Relaxed surfaces of NbMoP2O10 (P4)

Miller indices refer to the conventional cell with roughly a = 6.3 Å, c = 4.2 Å. A slab's termination, or an adsorbate's site, needn't be the most stable one. Unless it was free, the lattice is the bulk crystal's, which may come from another functional.

A (001) slab (3 Mo, 3 Nb, 30 O and 6 P atoms, net moment 3 μB), relaxed in r2SCAN with the first 14 atoms held:
42
Lattice="6.3013 0 0 0 6.3013 0 0 0 28.9937" pbc="T T F"
Nb 0 0 13.304
O 3.151 3.151 13.273
O 4.36 0.281 13.623
O 0.281 1.941 13.623
O 6.02 4.36 13.623
O 1.941 6.02 13.623
P 3.151 0 14.518
P 0 3.151 14.518
O 2.857 1.225 15.385
O 5.076 2.857 15.385
O 1.225 3.444 15.385
O 3.444 5.076 15.385
O 0 0 15.721
Mo 3.151 3.151 15.754
O 0 0 7.282
Nb 0 0 8.963
O 4.353 0.285 9.354
O 0.285 1.948 9.354
O 6.016 4.353 9.354
O 1.948 6.016 9.354
P 3.151 0 10.235
P 0 3.151 10.235
O 2.872 1.244 11.116
O 5.058 2.872 11.116
O 1.244 3.429 11.116
O 3.429 5.058 11.116
O 0 0 11.584
Mo 3.151 3.151 11.587
Nb 0 0 17.44
O 3.151 3.151 17.438
O 4.385 0.256 17.915
O 0.256 1.917 17.915
O 6.045 4.385 17.915
O 1.917 6.045 17.915
P 3.151 0 18.803
P 0 3.151 18.803
O 2.864 1.213 19.677
O 5.088 2.864 19.677
O 1.213 3.437 19.677
O 3.437 5.088 19.677
Mo 3.151 3.151 20.068
O 3.151 3.151 21.712

A (211) slab (5 Mo, 5 Nb, 50 O and 10 P atoms, net moment 5 μB), relaxed in r2SCAN with the first 26 atoms held:
70
Lattice="7.5537 0 0 2.9595 9.3811 0 0 0 26.312" pbc="T T F"
P 7.06 6.902 11.421
O 5.559 6.741 11.671
O 6.495 0.758 11.757
O 3.916 2.263 11.847
O 7.788 5.652 11.92
O 2.821 7.42 11.891
O 1.14 2.955 12.095
O 3.708 4.738 12.058
O 7.603 8.136 12.144
O 2.062 0.24 12.254
O 5.934 3.629 12.326
P 4.431 3.499 12.588
Nb 7.729 4.036 13.075
Mo 9.006 8.954 13.281
P 1.803 0.096 13.755
O 3.262 9.315 14.005
O 4.198 3.332 14.091
O 5.118 0.613 14.225
O 1.619 4.837 14.181
O 5.491 8.226 14.254
O 6.396 5.53 14.43
O 8.965 7.313 14.392
O 2.347 1.329 14.478
O 7.319 2.814 14.588
O 3.637 6.203 14.66
P 2.134 6.073 14.922
O 5.753 3.693 7.204
O 8.26 7.862 7.219
O 3.333 9.113 7.25
O 2.436 4.512 7.541
O 5.675 8.146 7.658
P 4.241 8.348 8.073
Nb 7.479 8.413 8.606
Mo 6.074 3.971 8.814
P 1.942 4.405 8.906
O 7.927 4.295 9.062
O 3.91 7.689 9.361
O 9.013 9.289 9.444
O 3.334 0.51 9.634
O 5.009 5.161 9.565
O 2.462 3.123 9.662
O 5.994 2.322 9.835
O 2.297 5.585 9.854
O 7.326 6.991 9.895
O 0.626 1.099 9.97
P 6.687 1.022 10.278
Nb 2.413 1.569 10.775
Mo 3.724 6.341 10.925
Nb 5.464 6.583 15.424
Mo 3.999 1.883 15.475
P 7.137 2.69 16.112
O 5.657 2.529 16.425
O 9.4 5.914 16.403
O 7.892 1.439 16.639
O 2.964 3.187 16.611
O 6.765 7.483 16.551
O 3.611 0.534 16.819
O 7.731 3.94 16.762
O 4.949 5.512 16.977
O 8.773 8.792 17.092
P 7.222 8.656 17.48
Mo 1.966 4.205 17.632
O 3.969 7.609 17.694
Nb 10.467 9.243 17.789
P 4.424 6.181 18.301
O 3.082 5.393 18.604
O 1.489 3.3 18.949
O 6.983 8.529 18.904
O 7.279 0.337 19.378
O 5.313 6.213 19.44

A (100) slab (2 Mo, 2 Nb, 20 O and 4 P atoms, net moment 2 μB), relaxed in r2SCAN with the first 12 atoms held:
28
Lattice="4.1655 0 0 0 6.3013 0 0 0 26.6664" pbc="T T F"
O 1.202 1.941 11.469
Nb 0.883 0 11.75
O 3.3 0 11.75
P 2.097 3.151 11.75
O 1.202 4.36 12.031
O 2.965 2.857 12.975
O 1.202 0.281 13.691
O 2.965 5.076 14.607
P 2.097 0 14.901
O 0.852 3.151 14.901
Mo 3.334 3.151 14.901
O 2.965 1.225 15.194
O 1.036 0.241 7.293
O 2.814 5.049 8.278
O 0.737 3.128 8.428
P 1.902 0.094 8.457
Mo 3.219 3.267 8.646
O 2.848 1.305 8.747
O 1.208 6.074 9.821
O 3.002 3.451 10.542
O 1.179 6.03 16.111
O 2.962 3.409 16.8
O 1.433 1.887 18.048
Nb 1.055 6.288 18.008
O 3.485 0.003 18.249
P 2.358 3.169 18.227
O 1.41 4.432 18.389
O 3.29 3.02 19.337

A (110) slab (6 Mo, 6 Nb, 60 O and 12 P atoms, net moment 2 μB), relaxed in r2SCAN with the first 32 atoms held:
84
Lattice="8.331 0 0 0 8.9114 0 0 0 28.1471" pbc="T T F"
P 2.097 2.228 11.846
P 6.263 2.228 11.846
P 2.097 6.684 11.846
P 6.263 6.684 11.846
O 1.202 1.174 12.502
O 5.367 1.174 12.502
O 2.965 5.61 12.505
O 7.13 5.61 12.505
O 2.965 2.887 12.919
O 7.13 2.887 12.919
O 1.202 7.34 12.9
O 5.367 7.34 12.9
Nb 0.883 0 14.074
O 3.3 0 14.074
Nb 5.049 0 14.074
O 7.466 0 14.074
O 0.852 4.456 14.074
Mo 3.334 4.456 14.074
O 5.017 4.456 14.074
Mo 7.499 4.456 14.074
O 1.202 1.572 15.247
O 5.367 1.572 15.247
O 2.965 6.025 15.228
O 7.13 6.025 15.228
O 2.965 3.302 15.642
O 7.13 3.302 15.642
O 1.202 7.737 15.645
O 5.367 7.737 15.645
P 2.097 2.228 16.301
P 6.263 2.228 16.301
P 2.097 6.684 16.301
P 6.263 6.684 16.301
P 3.022 6.142 7.484
O 4.417 5.448 8.02
O 1.796 5.262 8.095
O 6.969 0.904 8.187
O 7.206 7.043 8.219
O 3.162 1.081 8.257
O 3.003 7.353 8.573
O 0.2 2.722 8.727
O 5.93 3.058 8.665
P 7.138 2.21 8.968
Mo 7.367 8.286 9.313
O 0.702 8.613 9.446
Mo 3.403 0 9.522
Nb 0.902 4.476 9.629
Nb 4.923 4.534 9.639
O 7.529 4.882 9.662
O 5.135 8.744 9.673
O 3.257 4.156 9.938
O 7.09 1.664 10.564
O 2.972 1.494 10.829
O 1.224 6.012 10.798
O 5.324 6.065 10.795
O 1.154 3.252 11.203
O 5.41 3.308 11.227
O 7.163 7.712 11.159
O 2.944 7.756 11.202
O 7.109 1.156 16.945
O 1.245 5.604 16.92
O 5.319 5.66 16.944
O 2.998 1.2 16.988
O 5.389 2.899 17.349
O 7.138 7.417 17.318
O 1.158 2.846 17.352
O 2.925 7.247 17.583
O 7.423 4.755 18.21
O 0.97 0.167 18.474
O 3.363 4.029 18.486
Nb 0.758 4.377 18.508
Nb 5.067 4.435 18.518
Mo 7.568 0 18.625
O 4.868 0.299 18.701
Mo 3.202 0.626 18.834
P 2.973 6.702 19.179
O 4.365 6.189 19.42
O 1.765 5.853 19.482
O 7.169 1.558 19.575
O 3.04 1.869 19.928
O 7.328 7.831 19.89
O 2.804 8.007 19.96
O 0.251 3.463 20.127
O 5.961 3.65 20.052
P 7.188 2.77 20.664

A (121) slab (5 Mo, 5 Nb, 50 O and 10 P atoms, net moment 5 μB), relaxed in r2SCAN with the first 26 atoms held:
70
Lattice="7.5537 0 0 -2.9595 9.3811 0 0 0 26.2456" pbc="T T F"
O 4.954 1.987 11.199
P 3.454 1.754 11.384
O 3.637 6.873 11.393
O 1.548 4.751 11.502
O 3.194 0.274 11.674
O 0.139 2.272 11.853
O -1.14 7.188 12.058
O 3.356 9.21 12.238
O 5.022 4.702 12.425
O 2.91 2.594 12.541
P 3.122 7.732 12.551
O 1.62 7.484 12.706
Nb -0.175 8.269 13.038
Mo 1.507 3.805 13.244
O -0.303 4.561 13.533
O 1.34 0.066 13.727
P 5.751 4.328 13.718
O 3.845 7.325 13.836
O 5.491 2.848 14.008
O 2.436 4.846 14.187
O 4.117 0.381 14.392
O 1.059 2.404 14.572
O -0.234 7.276 14.759
P 0.825 0.925 14.885
O 5.207 5.168 14.875
O 6.876 0.677 15.04
O -0.594 3.522 6.934
O 2.531 3.022 7.083
O 1.859 7.635 7.378
O -2.736 8.937 7.762
P 6.376 2.805 8.044
O 4.903 2.615 8.218
Nb 3.03 3.401 8.644
O -0.385 8.93 8.735
Mo 1.375 8.221 8.861
P -1.931 8.641 8.94
O 1.444 4.527 9.03
O -0.373 2.195 9.147
O -1.955 7.133 9.401
O 4.184 4.831 9.566
O 2.522 9.339 9.58
O 2.714 2.088 10.059
O 1.027 6.741 10.055
P 0.84 5.225 10.249
O -0.655 4.911 10.319
O -2.32 9.379 10.261
Nb 5.156 5.825 10.74
Mo 6.793 1.177 10.907
Nb 5.057 1.504 15.391
Mo 3.556 6.087 15.47
O 3.606 2.624 16.034
O 1.933 7.132 16.003
P 0.435 6.902 16.08
O 1.515 0.523 16.201
O 0.147 5.431 16.367
O 6.296 2.677 16.707
O 4.62 7.304 16.662
O 3.359 4.895 16.993
O 4.805 0.41 17.141
O -0.179 7.754 17.198
P 3.274 3.37 17.384
Nb -0.064 3.815 17.495
O 1.751 3.117 17.613
Mo -1.964 8.472 17.561
O 7.103 0.426 18.07
P 5.625 0.539 18.392
O 4.123 2.954 18.502
O -0.616 4.224 19.044
O -1.841 8.047 19.163
O 5.127 0.446 19.742

A (131) slab (6 Mo, 6 Nb, 60 O and 12 P atoms, net moment 4 μB), relaxed in r2SCAN with the first 30 atoms held:
84
Lattice="7.5537 0 0 -0.6625 12.1811 0 0 0 25.4162" pbc="T T F"
O 5.934 10.841 10.836
O 2.91 3.887 10.985
O 6.316 1.116 11.217
O 3.845 8.779 11.349
Mo 1.507 5.211 11.443
O 1.157 11.278 11.428
O -0.303 6.008 11.582
P 5.751 5.815 11.808
P 5.419 11.905 11.808
O 3.917 11.692 12.007
Nb 2.784 0.345 12.183
O 2.436 6.413 12.169
O -0.234 8.908 12.264
O 5.491 4.418 12.376
O 1.34 1.634 12.633
O 5.207 6.861 12.783
O 1.059 4.09 13.015
O 6.142 11.753 13.147
O 4.117 2.07 13.226
Mo 3.804 8.185 13.24
O 1.994 8.982 13.379
P 0.825 2.698 13.605
P 0.494 8.789 13.605
O 6.876 2.484 13.805
Nb 5.081 3.319 13.98
O 4.733 9.387 13.967
O 2.063 11.882 14.062
O 0.235 7.391 14.174
O 3.637 4.608 14.431
O -0.05 9.834 14.58
O 3.996 10.941 6.804
O 1.721 6.531 7.034
O 4.836 6.321 7.309
O 2.45 0.27 7.779
P 0.82 0.038 8.024
O 6.774 3.011 7.978
Mo 3.451 11.756 8.158
P 1.116 6.142 8.286
O 7.196 6.069 8.51
O 5.32 0.718 8.559
O 2.843 2.98 8.607
Nb 5.348 6.929 8.79
O 0.316 10.82 8.872
O 3.748 8.117 8.956
O 0.503 1.022 9.219
O 6.492 8.515 9.386
O 1.899 5.839 9.523
Mo 6.753 2.444 9.553
O 3.322 10.48 9.57
P 3.428 2.854 9.942
O 4.983 3.042 9.996
P 3.136 9.008 10.027
O 1.643 8.728 10.144
O 0.18 3.614 10.403
O 5.021 5.921 10.441
Nb -0.097 9.725 10.361
O 3.187 1.424 10.599
O 6.438 5.12 14.618
O 3.288 7.097 14.786
O 1.582 2.533 14.936
Mo 6.08 11.147 14.978
O 4.262 11.896 15.239
P 2.748 11.72 15.415
O 1.613 5.376 15.502
P 3.161 5.658 15.454
Nb -0.146 6.051 15.712
O 0.112 0.084 15.813
O 5.317 3.081 15.947
O 2.501 10.275 15.948
O 5.843 7.417 16.346
O 2.857 0.516 16.439
O 5.587 9.954 16.647
Mo 1.513 2.006 16.796
O 3.772 5.665 16.784
O 0.854 7.66 16.914
P 5.152 8.563 16.908
O 6.853 4.8 17.127
O 7.297 2.377 17.237
P 6.06 3.436 17.276
Nb 1.992 8.967 17.34
O 2.464 3.077 17.597
O 3.97 8.418 17.798
O 5.305 3.275 18.506
O 1.272 9.806 18.628
